Relaxed surfaces of MoSb2S (P-1)

Miller indices refer to the conventional cell with roughly a = 6.6 Å, b = 6.5 Å, c = 9.3 Å, alpha = 80.0°, beta = 94.2°, gamma = 90.0°. A slab's termination, or an adsorbate's site, needn't be the most stable one. Unless it was free, the lattice is the bulk crystal's, which may come from another functional.

A (001) slab (8 Mo, 8 S and 16 Sb atoms), relaxed in r2SCAN with the first 12 atoms held:
32
Lattice="6.4601 0 0 0.0022 6.5882 0 0 0 30.4922" pbc="T T F"
Mo 2.431 5.482 12.189
Mo 5.651 5.477 12.19
Mo 0.811 1.112 12.401
Mo 4.031 1.106 12.402
Sb 0.813 3.684 13.695
Sb 4.029 3.688 13.702
S 2.421 0.431 14.007
S 5.652 0.435 14.002
Sb 0.648 4.314 16.486
Sb 4.178 4.317 16.494
Sb 0.945 1.583 17.301
Sb 3.874 1.581 17.293
Sb 2.703 4.768 7.015
Sb 5.384 4.757 7.009
Sb 2.264 2.187 8.107
Sb 5.818 2.182 8.114
S 0.81 6.144 10.587
S 4.041 6.165 10.588
Sb 2.432 2.896 10.888
Sb 5.647 2.897 10.897
S 2.411 5.467 19.75
S 5.643 5.461 19.75
Sb 0.797 2.233 20.164
Sb 4.024 2.23 20.157
Mo 0.799 4.808 21.345
Mo 4.025 4.807 21.342
Mo 2.41 0.386 21.606
Mo 5.64 0.382 21.603
Sb 2.412 3.014 22.997
Sb 5.639 3.011 22.989
S 0.796 6.342 23.205
S 4.028 6.34 23.204

A (001) slab (16 Mo, 16 S and 32 Sb atoms), relaxed in r2SCAN with the first 36 atoms held:
64
Lattice="6.4601 0 0 0.0045 13.1765 0 0 0 32.9797" pbc="T T F"
Mo 2.431 5.482 12.189
Mo 5.651 5.477 12.19
Mo 2.433 12.07 12.189
Mo 5.654 12.065 12.19
Mo 0.811 1.112 12.401
Mo 4.031 1.106 12.402
Mo 0.813 7.7 12.401
Mo 4.033 7.695 12.402
Sb 0.813 3.684 13.695
Sb 4.029 3.688 13.702
Sb 0.816 10.272 13.695
Sb 4.031 10.276 13.702
S 2.421 0.431 14.007
S 5.652 0.435 14.002
S 2.423 7.019 14.007
S 5.655 7.024 14.002
Sb 0.648 4.314 16.486
Sb 4.178 4.317 16.494
Sb 0.65 10.902 16.486
Sb 4.18 10.905 16.494
Sb 0.945 1.583 17.301
Sb 3.874 1.581 17.293
Sb 0.947 8.171 17.301
Sb 3.876 8.169 17.293
S 2.4 5.462 19.785
S 5.632 5.466 19.78
S 2.402 12.05 19.785
S 5.634 12.054 19.78
Sb 0.779 2.214 20.092
Sb 4.024 2.209 20.085
Sb 0.781 8.802 20.092
Sb 4.026 8.798 20.085
Mo 0.781 4.785 21.386
Mo 4.021 4.791 21.385
Mo 0.783 11.374 21.386
Mo 4.023 11.379 21.385
Sb 2.626 12.283 7.05
Sb 5.458 12.281 7.063
Sb 2.225 1.855 8.047
Sb 2.252 9.611 8.014
Sb 5.831 9.61 8.022
Sb 5.851 1.855 8.055
S 0.81 6.141 10.589
S 4.042 6.146 10.584
S 0.812 12.715 10.599
S 4.044 12.732 10.592
Sb 2.423 2.839 10.82
Sb 5.656 2.84 10.829
Sb 2.433 9.538 10.895
Sb 5.651 9.538 10.905
Mo 2.399 0.394 21.613
Mo 5.63 0.389 21.616
Mo 2.405 6.996 21.592
Mo 5.629 6.993 21.595
Sb 2.397 2.99 22.892
Sb 5.633 2.988 22.899
Sb 2.404 9.58 23.011
Sb 5.631 9.579 23.028
S 0.788 6.368 23.195
S 4.016 6.366 23.203
S 0.79 12.925 23.219
S 4.017 12.923 23.22
Sb 2.117 3.211 25.704
Sb 5.921 3.207 25.712

A (101) slab (12 Mo, 12 S and 24 Sb atoms), relaxed in r2SCAN:
48
Lattice="6.4601 0 0 -1.5877 11.728 0 0 0 27.7291" pbc="T T F"
Sb 2.431 4.703 7.127
Sb 5.685 4.706 7.12
S -0.781 8.576 7.276
S 2.448 8.579 7.276
Sb 2.272 0.662 7.898
Sb 5.816 0.658 7.902
Mo 0.837 6.949 7.876
Mo 4.061 6.952 7.87
Sb 2.594 3.029 9.475
Sb 5.506 3.032 9.468
Mo -0.78 8.231 9.66
Mo 2.446 8.225 9.658
Sb 0.838 10.538 10.094
Sb 4.064 10.533 10.099
S 0.832 6.565 10.178
S 4.065 6.566 10.175
S 0.807 1.066 12.456
S 4.038 1.071 12.457
Sb -0.78 8.837 12.461
Sb 2.443 8.833 12.465
Mo 0.839 11.127 12.933
Mo 4.062 11.125 12.93
Sb 2.283 4.699 13.037
Sb 5.816 4.695 13.042
Sb -0.944 7.033 14.687
Sb 2.59 7.029 14.692
Mo 0.81 0.603 14.799
Mo 4.034 0.601 14.796
Sb 2.43 2.895 15.264
Sb 5.653 2.891 15.268
S 0.834 10.657 15.272
S 4.065 10.662 15.273
Sb 0.808 1.195 17.631
Sb 4.034 1.19 17.635
S 0.808 5.162 17.554
S 4.04 5.163 17.551
Mo 2.426 3.503 18.071
Mo 5.652 3.497 18.069
Sb -0.634 8.696 18.261
Sb 2.279 8.699 18.254
Sb -0.943 11.07 19.827
Sb 2.6 11.066 19.831
Mo 0.811 4.776 19.859
Mo 4.036 4.779 19.853
S 2.424 3.149 20.453
S 5.654 3.153 20.453
Sb -0.813 7.022 20.609
Sb 2.441 7.025 20.602

A (001) slab (24 Mo, 24 S and 48 Sb atoms), relaxed in r2SCAN:
96
Lattice="6.4601 0 0 0.0067 19.7647 0 0 0 33.7869" pbc="T T F"
Sb 2.608 18.898 7.093
Sb 5.445 18.903 7.106
Sb 2.213 1.84 8.105
Sb 5.829 1.847 8.11
Sb 2.234 16.235 8.087
Sb 5.819 16.24 8.092
S 0.794 6.076 10.486
S 4.025 6.08 10.487
S 0.798 12.741 10.455
S 4.027 12.742 10.456
Sb 2.412 9.436 10.626
Sb 5.641 9.436 10.636
S 4.029 19.252 10.747
S 0.8 19.24 10.75
Sb 2.406 2.737 10.884
Sb 5.643 2.74 10.89
Sb 5.639 16.15 10.958
Sb 2.42 16.152 10.953
Mo 2.413 12.064 12.044
Mo 5.642 12.063 12.044
Mo 5.639 5.448 12.099
Mo 2.41 5.452 12.098
Mo 0.796 7.646 12.302
Mo 4.024 7.646 12.304
Mo 4.027 14.25 12.34
Mo 0.799 14.257 12.331
Mo 2.418 18.623 12.357
Mo 5.642 18.621 12.355
Mo 0.793 1.051 12.526
Mo 4.022 1.054 12.527
Sb 0.795 10.227 13.472
Sb 4.029 10.228 13.473
Sb 0.794 3.687 13.657
Sb 4.022 3.689 13.665
Sb 0.797 16.775 13.795
Sb 4.029 16.776 13.806
S 2.41 7.007 13.904
S 5.641 7.008 13.904
S 2.41 13.537 13.916
S 5.646 13.54 13.915
S 2.409 0.448 14.155
S 5.637 0.448 14.153
Sb 0.624 10.96 16.319
Sb 4.2 10.96 16.318
Sb 0.635 4.315 16.467
Sb 4.184 4.318 16.474
Sb 0.64 17.399 16.594
Sb 4.192 17.404 16.605
Sb 0.959 8.263 17.193
Sb 3.867 8.258 17.182
Sb 0.957 1.583 17.32
Sb 3.868 1.58 17.313
Sb 0.975 14.702 17.468
Sb 3.859 14.702 17.469
S 2.415 5.45 19.634
S 5.644 5.45 19.632
S 2.413 12.122 19.872
S 5.649 12.125 19.871
S 2.418 18.654 19.883
S 5.649 18.655 19.883
Sb 0.802 8.887 19.992
Sb 4.03 8.886 19.981
Sb 0.798 2.211 20.13
Sb 4.031 2.208 20.122
Sb 0.804 15.435 20.315
Sb 4.03 15.434 20.314
Mo 0.799 4.847 21.26
Mo 4.03 4.843 21.26
Mo 2.417 7.041 21.432
Mo 5.641 7.038 21.43
Mo 4.032 11.412 21.447
Mo 0.8 11.405 21.455
Mo 0.803 18.016 21.485
Mo 4.035 18.016 21.483
Mo 2.413 0.449 21.688
Mo 5.642 0.445 21.689
Mo 2.417 13.598 21.742
Mo 5.646 13.598 21.743
Sb 2.42 9.512 22.829
Sb 5.639 9.51 22.833
Sb 2.409 3.157 22.897
Sb 5.646 3.16 22.903
S 0.799 6.422 23.037
S 4.03 6.41 23.04
Sb 2.418 16.226 23.151
Sb 5.647 16.226 23.161
S 0.801 12.921 23.332
S 4.032 12.919 23.331
S 0.805 19.586 23.301
S 4.034 19.582 23.3
Sb 2.223 4.05 25.677
Sb 5.84 4.057 25.682
Sb 2.24 9.422 25.695
Sb 5.825 9.427 25.699
Sb 2.614 6.759 26.681
Sb 5.451 6.764 26.693
